Crystal record: V3Mo3RhGa (R-3)

V3Mo3RhGa was modelled from V6RhGa (Pm-3; itself a constructed crystal) by making a 2 + 2 superlattice of V and Mo (111) planes.

VASP relaxed the cell in r2SCAN, with PBE PAW potentials (V_sv, Ga_d, Mo_sv, Rh_pv), a 500 eV cutoff, Gaussian smearing of 0.1 eV. A copy was also relaxed with the machine-learned potential PET-OMat-S.

Computing times, on virtual CPUs of a shared Intel Xeon server
Method | k-points | One run
r2SCAN (VASP) | 6×6×6 | not given
r2SCAN (GPAW) | 6×6×6 | 12 min on 8 CPUs
TM (VASP) | 6×6×6 | not given
PET-OMat-S | n/a | under 1 s on 1 CPU
One run is the wall time to compute the 16-atom cell from scratch, at fixed geometry with those k-points, plus any analysis of its bands, orbitals and charges, which differs between methods.

The density of states is a broadened average over interpolated bands, and can be 20% or more from the value at the Fermi level itself.

The crystal is trigonal, R-3 (No. 148, hexagonal axes), with a = 6.877 Å, c = 16.796 Å. Its sites are Mo 18f (0.3255, 0.4153, 0.0417); V 18f (0.2561, 0.0042, 0.1256); Ga 3a (0, 0, 0), 3b (0, 0, 1/2); Rh 6c (0, 0, 0.2424).

At 0 K, PET-OMat-S finds no imaginary vibration at the zone centre.

Property | r2SCAN | PET-OMat-S
Formation energy (eV/atom) | −0.200 | −0.192
Volume per atom (Å³) | 14.33 | 14.52
Bulk modulus (GPa) | n/a | 203
Density of states within 0.4 eV of E_F (states/eV per atom) | 1.02 | n/a

It has no band gap in r2SCAN, and the states at the Fermi level are mainly V d and Mo d.